Relaxed point defects in Ca2Bi10O17 (P1)

Each is one defect in a periodic cell, named by the atoms that it adds and removes. Nearby atoms may have rearranged, and its site needn't be the most stable one. Unless it was free, the lattice is the bulk crystal's, which may come from another functional.

O in place of one Bi atom (Bi29Ca6O52, charge +1), loosely relaxed in r2SCAN+rVV10:
87
Lattice="9.9387 -5.7323 0.0359 2.6746 6.1172 9.3609 0.6345 -8.1273 9.5864" pbc="T T T"
O 7.214 -4.401 0.692
O 1.747 -1.292 0.861
O 9.706 -5.016 2.234
Bi 7.612 -4.215 2.761
O 5.834 -2.91 2.75
Bi 3.643 -4.154 3.046
Bi 1.568 -1.076 3.031
Bi 5.394 -0.936 3.208
O 3.515 -1.761 3.6
O 1.311 -1.251 5.688
O 6.322 -1.31 5.967
O 8.977 -8.1 6.083
Bi 5.543 -6.116 6.137
Bi 8.183 -2.356 6.122
Bi 0.943 -3.369 6.154
O 6.492 -4.001 6.334
Bi 2.362 3.899 6.444
Bi 4.701 -2.813 6.49
O 8.692 -0.235 6.479
Bi 6.854 0.928 6.485
Bi 9.596 -6 6.591
O 4.313 2.894 6.609
O 4.004 -7.696 6.73
Bi 7.381 -9.384 6.825
O 3.915 -5.002 7.039
O 11.375 -4.539 7.331
O 6.845 -6.942 7.512
O 2.704 0.579 7.521
O 2.595 -0.75 7.835
O 8.599 -2.675 8.147
O 1.358 -3.31 8.293
O 6.163 0.691 8.375
O 5.007 -2.664 8.519
O 2.464 3.839 8.511
O 9.609 -6.411 8.631
O 7.834 -9.432 8.831
O 1.926 -6.828 8.797
Bi 4.672 2.865 9.083
Ca 3.486 -4.295 9.301
Bi 7.089 -3.709 9.388
Ca 10.849 -3.322 9.526
Ca 12.203 0.211 9.452
Bi 9.926 -10.405 9.61
Ca 4.799 -0.665 9.632
Ca 6.178 -10.847 9.687
Ca 7.582 -7.307 9.666
Bi 8.559 -0.127 9.708
Bi 3.908 -7.831 9.807
Bi 11.323 -6.963 9.828
O 5.177 -5.713 10.208
O 2.655 0.682 10.193
O 8.97 -4.213 10.418
O 6.91 -1.771 10.352
O 6.407 2.461 10.444
O 9.763 -8.409 10.481
O 10.32 -1.178 10.468
O 3.128 -2.236 10.612
O 5.799 -8.696 10.725
O 1.846 -4.797 10.733
O 8.076 0.177 11.822
O 3.327 -7.281 11.931
O 7.783 -6.598 11.884
O 10.703 -6.424 11.866
O 5.063 0.071 11.861
O 9.334 -10.517 12.044
O 11.165 -3.424 12.003
O 6.74 -3.94 12.11
Bi 5.547 -5.749 12.268
Bi 2.931 0.91 12.282
Bi 8.92 -4.749 12.394
O 4.12 2.697 12.395
Bi 1.729 -5.752 12.532
Bi 6.845 -1.563 12.468
Bi 9.508 -8.239 12.591
Bi 10.638 -1.503 12.56
O 3.821 -4.48 12.747
Bi 3.356 -2.473 12.769
O 8.808 -2.323 13.143
O 11.419 -8.864 13.446
O 4.507 -2.767 15.328
Bi 10.838 -6.64 15.592
Bi 6.442 -3.762 15.644
O 11.812 -4.597 15.921
Bi 4.704 -0.659 16.11
O 12.288 -7.614 16.732
O 9.213 -5.758 16.742
O 6.843 -3.973 17.743

O in place of one Bi atom (Bi29Ca6O52, charge -1), loosely relaxed in r2SCAN+rVV10:
87
Lattice="9.9387 -5.7323 0.0359 2.6746 6.1172 9.3609 0.6345 -8.1273 9.5864" pbc="T T T"
O 7.018 -4.287 0.781
O 1.747 -1.319 0.88
O 9.729 -5.095 2.206
Bi 7.555 -4.317 2.818
Bi 1.594 -0.996 2.984
Bi 3.622 -4.207 3.139
Bi 5.439 -1.056 3.325
O 5.835 -3.091 3.468
O 3.489 -1.667 3.844
O 8.837 -7.962 5.958
Bi 0.708 -3.377 5.987
O 1.218 -1.171 6.079
Bi 5.551 -5.949 6.158
Bi 8.246 -2.341 6.172
O 6.379 -1.3 6.156
Bi 2.698 0.52 6.17
Bi 7.143 -9.186 6.583
O 6.632 -3.967 6.627
O 8.736 -0.202 6.57
Bi 6.927 0.933 6.611
Bi 4.706 -2.643 6.66
O 3.761 2.747 6.722
Bi 2.179 -6.692 6.79
Bi 9.312 -5.838 6.767
O 2.561 3.53 7.034
O 3.965 -5.127 7.301
O 11.069 -4.581 7.417
O 6.773 -6.973 7.468
O 3.86 -0.612 7.458
O 1.056 -3.654 8.038
O 8.649 -2.621 8.216
O 2.538 3.734 8.457
O 7.709 -9.435 8.557
O 6.512 0.844 8.629
O 5.109 -2.773 8.681
O 2.226 -7.233 8.765
O 9.206 -6.161 8.781
Bi 7.156 -3.773 9.304
Ca 6.125 -10.924 9.419
Bi 9.682 -10.475 9.436
Ca 10.779 -3.38 9.407
Ca 12.314 0.189 9.381
Bi 4.756 2.801 9.391
Ca 3.626 -4.322 9.628
Ca 4.815 -0.699 9.596
Ca 7.492 -7.389 9.697
Bi 11.264 -6.941 9.729
Bi 8.556 -0.185 9.727
Bi 4.053 -7.96 9.793
O 2.661 0.706 10.078
O 5.378 -5.896 10.256
O 9.585 -8.477 10.449
O 6.948 -1.842 10.396
O 10.468 -1.138 10.427
O 1.665 -4.992 10.483
O 8.927 -3.963 10.602
O 3.155 -2.172 10.637
O 6.534 2.756 10.651
O 6.011 -8.99 10.827
O 3.414 -7.39 11.836
O 10.686 -6.441 11.817
O 5.123 0.125 11.765
O 8.01 0.239 11.814
O 7.762 -6.52 11.908
O 11.188 -3.473 11.969
O 4.121 2.709 12.117
O 3.864 -4.452 12.19
Bi 2.935 0.874 12.16
O 9.323 -10.628 12.338
Bi 5.604 -5.804 12.348
Bi 1.604 -5.661 12.414
Bi 9.514 -8.218 12.528
Bi 8.969 -4.72 12.482
Bi 6.897 -1.585 12.503
Bi 10.795 -1.52 12.505
O 6.754 -3.964 12.569
Bi 3.383 -2.507 12.75
O 11.426 -9.033 13.177
O 8.91 -2.203 13.153
O 4.366 -2.569 15.248
O 11.518 -4.416 15.311
Bi 6.073 -3.733 15.599
Bi 10.985 -6.529 15.656
O 6.779 -1.645 15.821
O 9.21 -5.674 16.534
O 12.291 -6.539 17.236
O 6.677 -4.081 17.7

O in place of one Bi atom (Bi29Ca6O52, charge -3), loosely relaxed in r2SCAN+rVV10:
87
Lattice="9.9387 -5.7323 0.0359 2.6746 6.1172 9.3609 0.6345 -8.1273 9.5864" pbc="T T T"
O 7.242 -4.324 0.686
O 1.793 -1.262 0.944
O 9.771 -5.122 2.26
Bi 7.612 -4.317 2.734
O 5.882 -2.992 2.967
Bi 1.643 -1.007 3.05
Bi 3.698 -4.156 3.093
Bi 5.517 -0.978 3.214
O 3.604 -1.627 3.794
O 6.096 -1.545 5.761
O 9.073 -8.1 5.985
O 8.336 -0.16 6.044
Bi 0.919 -3.536 6.121
Bi 8.123 -2.414 6.092
Bi 5.721 -5.991 6.256
O 1.642 -1.449 6.458
Bi 2.324 3.729 6.543
Bi 9.841 -5.943 6.622
Bi 4.134 -2.146 6.561
Bi 6.182 0.679 6.554
Bi 7.429 -9.502 6.731
O 4.391 2.725 6.702
O 7.052 -4.3 6.889
O 11.302 -4.242 7.069
O 3.955 -5.277 7.237
O 10.126 -3.333 7.349
O 4.293 -0.213 7.28
O 6.593 -7.238 7.63
O 8.019 -2.059 8.142
O 1.384 -3.738 8.209
O 4.9 -2.678 8.486
O 9.553 -6.243 8.643
O 6.5 0.79 8.608
O 2.597 3.76 8.609
O 7.898 -9.495 8.75
O 1.965 -7.064 8.697
Bi 6.939 -3.644 9.137
Bi 4.702 2.896 9.171
Ca 3.505 -4.304 9.347
Ca 12.17 0.154 9.431
Ca 6.179 -10.916 9.535
Bi 9.897 -10.532 9.543
Ca 10.902 -3.419 9.538
Ca 7.665 -7.364 9.605
Ca 4.84 -0.645 9.628
Bi 8.473 -0.213 9.613
Bi 11.386 -7.05 9.746
Bi 3.981 -7.834 9.813
O 2.747 0.696 10.12
O 5.171 -5.685 10.283
O 9.751 -8.532 10.415
O 8.864 -4.015 10.376
O 6.869 -1.718 10.399
O 10.383 -1.188 10.479
O 6.463 2.716 10.583
O 5.861 -8.778 10.703
O 1.841 -4.926 10.705
O 3.341 -2.311 10.781
O 7.778 -6.546 11.791
O 10.731 -6.477 11.761
O 5.111 0.177 11.832
O 8.018 0.279 11.807
O 3.383 -7.308 11.937
O 11.18 -3.478 11.978
O 9.389 -10.616 12.196
Bi 2.983 0.899 12.218
Bi 5.576 -5.784 12.326
Bi 8.889 -4.687 12.307
O 4.105 2.754 12.359
Bi 9.548 -8.228 12.521
O 6.71 -3.945 12.483
Bi 6.879 -1.517 12.505
Bi 10.74 -1.53 12.534
Bi 1.674 -5.722 12.568
O 3.828 -4.56 12.89
Bi 3.432 -2.523 12.862
O 8.858 -2.26 13.081
O 11.431 -8.94 13.36
Bi 10.633 -6.835 15.631
Bi 6.434 -3.843 15.643
O 4.511 -2.849 15.583
O 6.784 -1.619 15.55
O 11.888 -4.655 15.874
Bi 4.964 -0.625 16.049
O 9.274 -5.587 16.675
O 11.749 -7.985 16.957
O 6.804 -3.865 17.778

Ca in place of one O atom (Bi30Ca7O50, charge +2), loosely relaxed in r2SCAN+rVV10:
87
Lattice="9.9387 -5.7323 0.0359 2.6746 6.1172 9.3609 0.6345 -8.1273 9.5864" pbc="T T T"
O 7.419 -4.397 0.719
O 1.584 -1.346 0.98
O 9.699 -5.096 2.454
O 5.813 -3.041 2.642
Bi 7.495 -4.47 2.884
Bi 3.631 -4.135 3.052
Bi 1.623 -0.956 3.083
Bi 5.477 -1.022 3.08
O 1.324 -3.351 3.277
O 8.542 -2.758 3.683
O 3.579 -1.75 3.725
O 9.089 -8.117 6.05
Bi 5.621 -6.142 6.025
Bi 1.079 -3.326 6.128
Bi 8.357 -2.412 6.146
O 6.503 -1.312 6.091
Bi 2.886 0.757 6.069
O 6.611 -4.05 6.22
O 3.904 2.736 6.254
Bi 4.888 -2.812 6.555
O 1.412 -1.187 6.576
O 8.919 -0.228 6.637
Bi 7.09 0.89 6.624
Bi 2.276 -6.708 6.733
Bi 9.261 -6.063 6.846
Bi 7.529 -9.459 6.882
O 4.003 -5.09 7.006
O 11.221 -4.299 7.302
O 6.986 -6.911 7.406
O 3.83 -0.044 7.768
O 1.259 -3.819 8.199
O 8.6 -2.626 8.348
O 2.479 3.91 8.511
O 5.197 -2.855 8.591
O 6.847 0.668 8.683
O 2.037 -6.703 8.828
O 9.356 -6.554 8.834
Bi 9.767 -11.239 8.926
O 8.181 -9.486 8.92
Bi 1.97 -0.398 8.992
Bi 4.494 2.866 9.204
Ca 3.347 -4.34 9.366
Ca 10.691 -3.162 9.404
Bi 7.188 -3.777 9.525
Ca 5.148 -0.73 9.528
Ca 6.164 -11.062 9.732
Ca 7.206 -7.198 9.713
Bi 8.651 -0.344 9.669
Ca 12.161 0.085 9.711
Bi 3.898 -7.951 9.805
Ca 10.175 -8.388 9.947
O 5.137 -5.951 10.108
O 3.009 -2.019 10.11
O 2.604 1.32 10.256
O 7.024 -1.8 10.389
O 6.217 2.742 10.535
O 5.807 -8.879 10.579
O 10.791 -10.425 10.74
O 9.057 -4.068 10.677
O 10.537 -1.308 10.754
O 10.834 -7.025 11.71
O 5.041 0.149 11.702
O 7.934 0.255 11.718
O 3.486 -4.302 11.763
O 3.482 -7.425 11.875
O 7.547 -6.461 11.868
O 6.543 -3.819 12.065
Bi 5.204 -5.603 12.198
Bi 2.848 -2.295 12.298
Bi 2.911 0.988 12.325
Bi 6.725 -1.459 12.473
Bi 11.269 -11.229 12.621
Bi 8.643 -4.618 12.603
O 10.961 -3.697 12.805
Bi 10.653 -1.652 12.837
Bi 9.201 -7.994 12.856
O 8.656 -2.251 13.258
O 11.246 -9.037 13.486
Bi 10.927 -6.715 15.438
O 4.491 -2.75 15.493
Bi 6.297 -3.868 15.584
O 11.951 -4.608 15.87
O 6.806 -1.682 15.998
Bi 2.765 -3.918 16.084
O 9.438 -5.674 16.634
O 12.282 -7.481 16.918
O 6.666 -4.155 17.623

Ca in place of one O atom (Bi30Ca7O50, charge +4), loosely relaxed in r2SCAN+rVV10:
87
Lattice="9.9387 -5.7323 0.0359 2.6746 6.1172 9.3609 0.6345 -8.1273 9.5864" pbc="T T T"
O 7.339 -4.216 0.684
O 1.693 -1.36 1.005
O 9.728 -5.265 2.565
Bi 7.937 -3.485 2.554
O 5.798 -3.035 2.98
Bi 1.577 -1.172 3.147
Bi 5.379 -0.991 3.116
Bi 3.756 -4.17 3.181
O 3.524 -1.801 3.844
O 9.106 -8.13 5.978
Bi 2.945 0.766 5.985
Bi 1.058 -3.416 6.081
Bi 5.796 -5.944 6.191
O 6.488 -1.284 6.202
Bi 8.332 -2.373 6.292
O 3.925 2.729 6.29
O 1.491 -1.298 6.405
O 4.275 -7.79 6.608
Bi 2.459 -6.653 6.731
O 6.621 -3.914 6.665
Bi 4.787 -2.568 6.668
O 8.796 -0.188 6.654
Bi 6.922 0.917 6.688
Bi 7.487 -9.357 6.84
Bi 9.39 -6.124 6.906
O 4.086 -5.141 7.19
O 4.167 -0.24 7.348
O 7.149 -6.85 7.543
O 11.381 -4.563 7.492
O 1.254 -3.856 8.186
O 8.672 -2.569 8.331
O 2.54 3.86 8.594
Bi 9.79 -11.294 8.749
O 4.872 -2.629 8.745
O 6.722 0.914 8.719
O 8.102 -9.47 8.838
O 2.007 -6.68 8.801
Bi 2.098 -0.785 8.758
O 9.762 -6.781 8.852
Bi 4.637 2.86 9.283
Ca 3.391 -4.381 9.416
Bi 7.073 -3.656 9.44
Ca 6.098 -10.986 9.565
Ca 10.829 -3.311 9.553
Ca 5.151 -0.492 9.596
Ca 12.266 0.091 9.744
Bi 3.921 -7.916 9.83
Ca 7.324 -7.297 9.823
Bi 8.688 -0.153 9.821
O 2.849 0.878 10.1
Ca 10.125 -8.642 10.199
O 5.272 -5.964 10.191
O 8.952 -4.355 10.37
O 2.436 -2.438 10.373
O 7.025 -1.696 10.382
O 5.718 -8.895 10.608
O 10.472 -1.202 10.576
O 6.334 2.716 10.655
O 10.574 -10.894 10.9
O 8.361 -9.335 11.691
O 5.088 0.089 11.837
O 3.392 -7.393 11.911
O 3.452 -4.477 11.893
O 8.079 0.21 11.92
O 10.526 -7.006 11.996
O 7.591 -6.596 12.045
O 6.683 -3.882 12
O 11.102 -3.487 12.067
Bi 2.96 0.887 12.223
Bi 5.432 -5.625 12.269
Bi 8.889 -4.62 12.392
Bi 1.798 -5.878 12.55
Bi 2.596 -2.475 12.456
Bi 6.791 -1.515 12.501
O 4.047 2.665 12.554
Bi 10.642 -1.508 12.655
Bi 9.084 -7.973 13.148
O 8.755 -2.385 13.056
O 10.933 -9.36 13.338
Bi 10.88 -6.703 15.569
Bi 6.367 -3.811 15.64
O 4.551 -2.728 15.716
O 11.861 -4.636 15.79
Bi 2.86 -3.952 16.188
O 9.339 -5.625 16.585
O 12.187 -7.429 17.035
O 6.744 -4.115 17.68

Ca in place of one O atom (Bi30Ca7O50, charge +3, atomic moments summing to 0.7 μB), loosely relaxed in r2SCAN+rVV10:
87
Lattice="9.9387 -5.7323 0.0359 2.6746 6.1172 9.3609 0.6345 -8.1273 9.5864" pbc="T T T"
O 7.364 -4.42 0.739
O 1.563 -1.344 0.971
O 9.675 -5.041 2.417
O 5.792 -3.026 2.64
Bi 7.486 -4.429 2.896
Bi 3.602 -4.17 3.063
Bi 1.592 -0.98 3.073
Bi 5.396 -1.02 3.077
O 1.327 -3.38 3.282
O 8.545 -2.66 3.603
O 3.527 -1.757 3.746
O 9.084 -8.126 6.042
Bi 5.613 -6.116 6.025
Bi 2.934 0.781 5.999
Bi 1.076 -3.327 6.111
O 6.586 -4.034 6.227
Bi 8.329 -2.406 6.172
O 6.479 -1.3 6.154
O 3.904 2.753 6.204
O 1.42 -1.192 6.523
O 8.874 -0.209 6.545
Bi 4.863 -2.789 6.57
Bi 7.045 0.9 6.685
Bi 2.279 -6.685 6.757
Bi 9.264 -6.059 6.8
Bi 7.522 -9.409 6.932
O 4 -5.082 7.022
O 11.28 -4.309 7.277
O 7.007 -6.895 7.384
O 3.887 -0.051 7.696
O 1.27 -3.807 8.192
O 8.609 -2.63 8.333
O 2.47 3.924 8.497
O 5.176 -2.854 8.607
O 6.837 0.691 8.728
O 9.383 -6.499 8.795
O 2.02 -6.67 8.853
Bi 2.013 -0.363 8.875
Bi 9.787 -11.179 8.974
O 8.219 -9.413 8.956
Bi 4.48 2.878 9.195
Ca 3.364 -4.325 9.362
Ca 10.694 -3.162 9.39
Bi 7.186 -3.786 9.505
Ca 5.148 -0.732 9.543
Ca 6.119 -11.083 9.732
Ca 7.208 -7.191 9.698
Bi 8.669 -0.334 9.721
Ca 12.142 0.099 9.694
Bi 3.888 -7.954 9.8
Ca 10.236 -8.296 9.901
O 5.146 -5.963 10.113
O 2.961 -2.009 10.119
O 2.623 1.317 10.209
O 7.02 -1.823 10.392
O 5.79 -8.886 10.567
O 9.064 -4.113 10.639
O 6.182 2.738 10.558
O 10.784 -10.323 10.779
O 10.532 -1.317 10.755
O 5.047 0.134 11.717
O 10.787 -7.084 11.8
O 3.509 -4.312 11.773
O 7.96 0.202 11.767
O 3.485 -7.452 11.889
O 7.64 -6.624 11.88
O 6.6 -3.909 12.033
Bi 5.199 -5.627 12.201
Bi 2.87 -2.296 12.296
Bi 2.904 0.975 12.282
Bi 6.742 -1.527 12.479
Bi 11.29 -11.242 12.605
Bi 8.682 -4.712 12.551
O 10.974 -3.7 12.773
Bi 10.613 -1.668 12.84
Bi 9.287 -8.182 12.914
O 8.642 -2.336 13.259
O 11.306 -9.059 13.544
Bi 10.927 -6.642 15.501
O 4.495 -2.728 15.527
Bi 6.312 -3.831 15.59
O 11.929 -4.606 15.934
O 6.811 -1.66 16.028
Bi 2.77 -3.914 16.065
O 9.407 -5.667 16.686
O 12.258 -7.447 16.913
O 6.674 -4.154 17.623

Ca in place of one Bi atom (Bi29Ca7O51, charge -1), loosely relaxed in r2SCAN+rVV10:
87
Lattice="9.9387 -5.7323 0.0359 2.6746 6.1172 9.3609 0.6345 -8.1273 9.5864" pbc="T T T"
O 7.204 -4.372 0.684
O 1.669 -1.231 0.985
O 9.727 -5.025 2.33
Bi 7.577 -4.267 2.748
O 5.791 -2.972 2.836
Bi 3.675 -4.185 3.084
Bi 1.597 -1.006 3.067
Bi 5.457 -0.969 3.208
O 1.41 -3.404 3.366
O 3.559 -1.596 3.838
O 6.296 -1.35 5.982
O 8.971 -8.058 6.077
Bi 5.536 -6.051 6.104
Bi 8.127 -2.448 6.079
Bi 2.916 0.65 6.101
Bi 0.892 -3.368 6.173
O 1.375 -1.166 6.23
O 8.645 -0.242 6.169
O 6.476 -3.986 6.479
Bi 4.64 -2.593 6.645
Bi 6.858 0.879 6.593
O 3.96 2.625 6.618
Bi 2.054 4.03 6.596
Bi 9.5 -5.837 6.704
Bi 7.323 -9.339 6.782
O 3.855 -5.22 7.17
O 11.178 -4.358 7.261
O 4.034 -0.462 7.431
O 6.663 -7.11 7.475
O 8.567 -2.595 8.114
O 1.313 -3.423 8.325
O 6.658 0.648 8.612
O 2.426 3.876 8.592
O 1.953 -6.957 8.742
O 9.298 -6.296 8.679
O 5.066 -2.751 8.659
O 7.71 -9.498 8.807
Ca 4.466 2.876 9.147
Ca 3.51 -4.318 9.409
Bi 7.136 -3.731 9.389
Ca 10.964 -3.384 9.547
Ca 12.207 0.221 9.533
Ca 5.981 -10.971 9.611
Bi 9.811 -10.446 9.593
Ca 7.435 -7.363 9.643
Ca 4.895 -0.614 9.623
Bi 11.232 -7.057 9.66
Bi 8.655 -0.246 9.651
Bi 3.847 -7.927 9.816
O 3.056 1.099 10.09
O 5.215 -5.802 10.202
O 7.013 -1.778 10.328
O 9.692 -8.437 10.423
O 9.028 -4.024 10.469
O 10.481 -1.194 10.596
O 6.202 2.569 10.56
O 5.738 -8.812 10.74
O 1.77 -4.872 10.684
O 3.189 -2.192 10.673
O 8.081 0.225 11.742
O 7.773 -6.572 11.813
O 10.649 -6.388 11.761
O 5.177 0.043 11.923
O 3.321 -7.254 11.956
O 9.287 -10.528 12.058
O 6.732 -3.935 12.056
O 11.166 -3.528 12.109
Bi 3.032 0.913 12.174
Bi 5.585 -5.752 12.255
Bi 8.999 -4.759 12.368
Bi 9.523 -8.187 12.542
Bi 1.702 -5.689 12.543
Bi 6.925 -1.572 12.456
O 3.82 -4.488 12.635
Bi 10.777 -1.562 12.648
Bi 3.42 -2.455 12.742
O 8.89 -2.264 13.222
O 11.444 -8.834 13.353
Bi 10.846 -6.618 15.563
O 4.355 -2.842 15.613
O 6.651 -1.662 15.601
Bi 6.224 -3.883 15.656
O 11.823 -4.578 15.948
Bi 4.842 -0.607 16.078
O 9.183 -5.771 16.623
O 11.951 -7.699 16.939
O 6.764 -3.921 17.654

Bi in place of one O atom (Bi31Ca6O50, charge +1), loosely relaxed in r2SCAN+rVV10:
87
Lattice="9.9387 -5.7323 0.0359 2.6746 6.1172 9.3609 0.6345 -8.1273 9.5864" pbc="T T T"
O 7.244 -4.162 0.655
O 1.907 -1.305 0.911
O 9.783 -5.018 2.224
Bi 7.702 -4.208 2.701
Bi 1.59 -1.038 3.004
Bi 3.698 -4.127 3.208
O 5.871 -2.948 3.161
Bi 5.433 -0.924 3.234
O 3.524 -1.593 3.792
Bi 7.681 -2.678 5.591
O 6.021 -1.326 5.887
O 1.354 -1.093 5.995
O 9.003 -7.988 6.103
Bi 5.473 -6.128 6.115
O 8.603 -0.346 6.145
Bi 2.982 0.56 6.146
Bi 0.885 -3.36 6.161
O 6.263 -4.039 6.426
Bi 6.823 0.882 6.494
Bi 2.112 3.885 6.608
Bi 7.348 -9.212 6.729
Bi 9.537 -5.758 6.688
Bi 4.44 -2.641 6.69
O 4.22 2.51 6.753
O 3.805 -5.256 7.161
O 11.295 -4.338 7.268
O 6.742 -7.07 7.479
O 3.717 -0.673 7.611
Bi 9.139 -1.684 7.846
O 1.37 -3.448 8.225
O 6.354 0.628 8.454
O 7.827 -9.429 8.727
O 9.459 -6.247 8.658
O 5.015 -2.799 8.677
O 2.614 3.825 8.651
O 1.936 -6.981 8.809
Bi 4.704 2.817 9.208
Ca 3.464 -4.354 9.357
Ca 6.165 -10.796 9.508
Ca 12.114 0.227 9.466
Bi 9.858 -10.427 9.62
Ca 7.6 -7.327 9.614
Bi 6.925 -3.712 9.621
Ca 11.17 -3.479 9.642
Bi 11.374 -7.02 9.698
Ca 4.795 -0.697 9.675
Bi 3.928 -7.858 9.778
Bi 8.226 0.233 10.013
O 5.311 -5.646 10.158
O 2.896 0.781 10.191
O 9.057 -3.919 10.319
O 9.738 -8.407 10.419
O 6.878 -1.663 10.472
O 6.653 2.314 10.545
O 10.248 -0.969 10.567
O 5.801 -8.798 10.719
O 1.82 -4.829 10.71
O 3.249 -2.281 10.735
O 7.817 -6.504 11.767
O 10.735 -6.366 11.797
O 3.386 -7.242 11.877
O 6.704 -3.917 11.884
O 9.359 -10.49 12.011
O 11.217 -3.368 12.032
O 5.154 0.12 11.993
Bi 5.611 -5.764 12.23
Bi 9.083 -4.697 12.247
O 4.194 2.778 12.209
O 7.998 0.213 12.273
Bi 3.036 0.96 12.278
Bi 9.55 -8.164 12.524
Bi 1.767 -5.691 12.54
Bi 6.781 -1.586 12.604
Bi 10.567 -1.444 12.585
O 3.88 -4.512 12.806
Bi 3.387 -2.484 12.809
O 8.772 -2.371 13.17
O 11.419 -8.907 13.374
Bi 10.851 -6.557 15.547
Bi 6.272 -3.924 15.658
O 4.431 -2.905 15.652
O 11.822 -4.548 15.847
O 6.694 -1.738 15.873
Bi 4.807 -0.69 16.134
O 9.17 -5.861 16.694
O 12.007 -7.711 16.83
O 6.793 -4.016 17.715

Bi in place of one O atom (Bi31Ca6O50, charge +3), loosely relaxed in r2SCAN+rVV10:
87
Lattice="9.9387 -5.7323 0.0359 2.6746 6.1172 9.3609 0.6345 -8.1273 9.5864" pbc="T T T"
O 7.382 -4.329 0.726
O 1.55 -1.319 0.912
O 9.8 -4.957 2.371
O 5.702 -3.077 2.807
Bi 7.45 -4.374 2.859
Bi 1.57 -1.091 3.036
Bi 3.547 -4.198 3.077
Bi 5.153 -1.058 3.06
O 8.518 -2.582 3.528
O 3.41 -1.936 3.903
Bi 3.01 0.822 5.895
O 9.045 -8.157 5.97
Bi 1.03 -3.387 6.02
Bi 5.644 -6.082 6.076
Bi 8.297 -2.426 6.24
O 3.899 2.769 6.219
O 6.465 -1.337 6.301
O 1.378 -1.229 6.312
O 6.573 -4.031 6.418
O 8.847 -0.235 6.602
O 4.194 -7.808 6.688
Bi 9.207 -6.075 6.689
Bi 4.801 -2.758 6.655
Bi 6.974 0.868 6.686
Bi 7.444 -9.442 6.8
Bi 2.332 -6.683 6.815
O 4.02 -5.127 7.113
O 7.088 -6.914 7.381
O 11.408 -4.526 7.375
O 4.038 -0.167 7.423
O 1.317 -3.723 8.117
O 8.639 -2.668 8.343
Bi 1.952 -0.635 8.536
O 2.435 3.895 8.511
O 9.579 -6.38 8.696
O 4.947 -2.814 8.719
O 8.099 -9.464 8.814
O 6.86 0.765 8.766
Bi 9.771 -10.947 8.921
O 2.108 -6.676 8.891
Bi 4.475 2.876 9.273
Ca 3.35 -4.494 9.404
Ca 10.712 -3.29 9.421
Ca 5.094 -0.659 9.529
Ca 6.098 -11.163 9.644
Bi 7.104 -3.765 9.575
Bi 8.711 -0.333 9.628
Ca 12.198 0.213 9.626
Ca 7.456 -7.328 9.656
Bi 4.028 -8.024 9.785
O 5.254 -6.085 10.116
O 2.544 1.002 10.053
O 7.049 -1.74 10.325
O 5.914 -8.985 10.522
O 6.195 2.845 10.613
O 10.969 -10.307 10.715
O 8.973 -4.079 10.654
O 3.045 -1.949 10.74
O 10.579 -1.286 10.664
Bi 10.717 -8.081 10.923
O 5.066 0.061 11.708
O 8.017 0.285 11.669
O 7.574 -6.513 11.825
O 3.561 -4.606 11.8
O 6.345 -3.768 11.913
O 3.807 -7.808 11.979
Bi 2.869 0.755 12.127
Bi 5.425 -5.727 12.207
Bi 6.884 -1.433 12.431
O 3.928 2.627 12.36
O 10.28 -6.354 12.475
Bi 8.913 -4.588 12.626
O 10.998 -3.682 12.572
Bi 3.642 -2.673 12.598
Bi 11.213 -11.19 12.667
Bi 10.791 -1.607 12.726
O 11.464 -8.723 12.949
Bi 8.763 -7.896 13.058
O 8.821 -2.151 13.252
Bi 10.897 -6.687 15.483
Bi 6.337 -3.853 15.629
O 4.528 -2.745 15.643
O 11.889 -4.614 15.864
Bi 2.77 -3.873 16.121
O 9.352 -5.659 16.601
O 12.254 -7.468 16.918
O 6.666 -4.209 17.662

Bi in place of one O atom (Bi31Ca6O50, charge +5), loosely relaxed in r2SCAN+rVV10:
87
Lattice="9.9387 -5.7323 0.0359 2.6746 6.1172 9.3609 0.6345 -8.1273 9.5864" pbc="T T T"
O 6.924 -4.107 0.838
O 1.737 -1.5 1.018
O 9.468 -4.56 1.67
Bi 7.343 -4.127 2.89
Bi 1.561 -1.109 3.113
Bi 5.497 -0.961 3.165
Bi 3.541 -4.08 3.271
O 1.306 -3.39 3.345
O 5.602 -3.055 3.428
O 3.416 -1.695 3.811
Bi 2.963 0.483 5.947
O 9.082 -8.105 5.975
Bi 5.557 -6.016 6.08
Bi 1.045 -3.32 6.194
Bi 8.273 -2.388 6.165
O 6.444 -1.271 6.232
O 1.373 -1.109 6.267
O 6.587 -4.002 6.4
Bi 2.197 3.725 6.416
O 8.813 -0.2 6.459
Bi 4.839 -2.719 6.64
O 9.298 -10.705 6.673
Bi 7.476 -9.454 6.738
O 4.114 -7.748 6.697
Bi 6.992 0.938 6.657
Bi 2.269 -6.682 6.761
Bi 9.213 -6.08 6.793
O 11.388 -4.196 7.018
O 3.934 -5.083 7.179
O 7.004 -6.844 7.324
O 3.884 -0.344 7.685
O 8.704 -2.663 8.197
O 1.441 -3.119 8.324
O 2.679 3.618 8.418
O 5.226 -2.794 8.666
O 6.841 0.826 8.706
O 7.754 -9.329 8.796
O 1.809 -6.794 8.819
O 9.399 -6.627 8.795
Bi 2.109 -0.698 8.989
Ca 10.799 -3.326 9.329
Bi 4.685 2.7 9.275
Bi 9.676 -11.612 9.421
Bi 7.215 -3.716 9.436
Ca 5.971 -10.886 9.481
Ca 3.447 -4.221 9.473
Ca 7.077 -7.19 9.631
Ca 5.245 -0.679 9.609
Ca 12.416 -0.27 9.588
Bi 8.814 -0.172 9.711
Bi 9.831 -8.593 9.857
Bi 3.853 -7.901 9.865
O 5.127 -5.943 10.168
O 2.731 1.133 10.174
O 3.278 -1.937 10.331
O 7.177 -1.741 10.384
O 9.098 -4.146 10.535
O 10.621 -1.349 10.584
O 11.297 -10.25 10.667
O 5.662 -8.878 10.696
O 6.358 2.684 10.707
O 10.769 -7.297 11.604
O 5.154 0.135 11.807
O 3.218 -7.317 11.866
O 7.665 -6.781 11.862
O 8.405 0.154 11.926
O 3.599 -4.391 12.036
O 6.683 -3.931 12.043
O 8.393 -9.79 12.256
Bi 5.424 -5.678 12.26
Bi 2.941 0.917 12.256
Bi 1.671 -5.608 12.386
Bi 2.825 -2.389 12.417
Bi 8.827 -4.649 12.479
Bi 6.877 -1.479 12.467
O 11.044 -3.641 12.573
Bi 10.608 -1.602 12.693
Bi 9.327 -8.041 13.067
O 8.732 -2.449 13.179
O 11.165 -9.256 13.454
O 4.606 -5.485 15.53
Bi 6.233 -3.777 15.583
O 4.382 -2.744 15.72
Bi 11.046 -6.712 15.79
O 9.355 -5.648 16.511
O 6.672 -4.212 17.596
O 11.741 -7.332 17.653
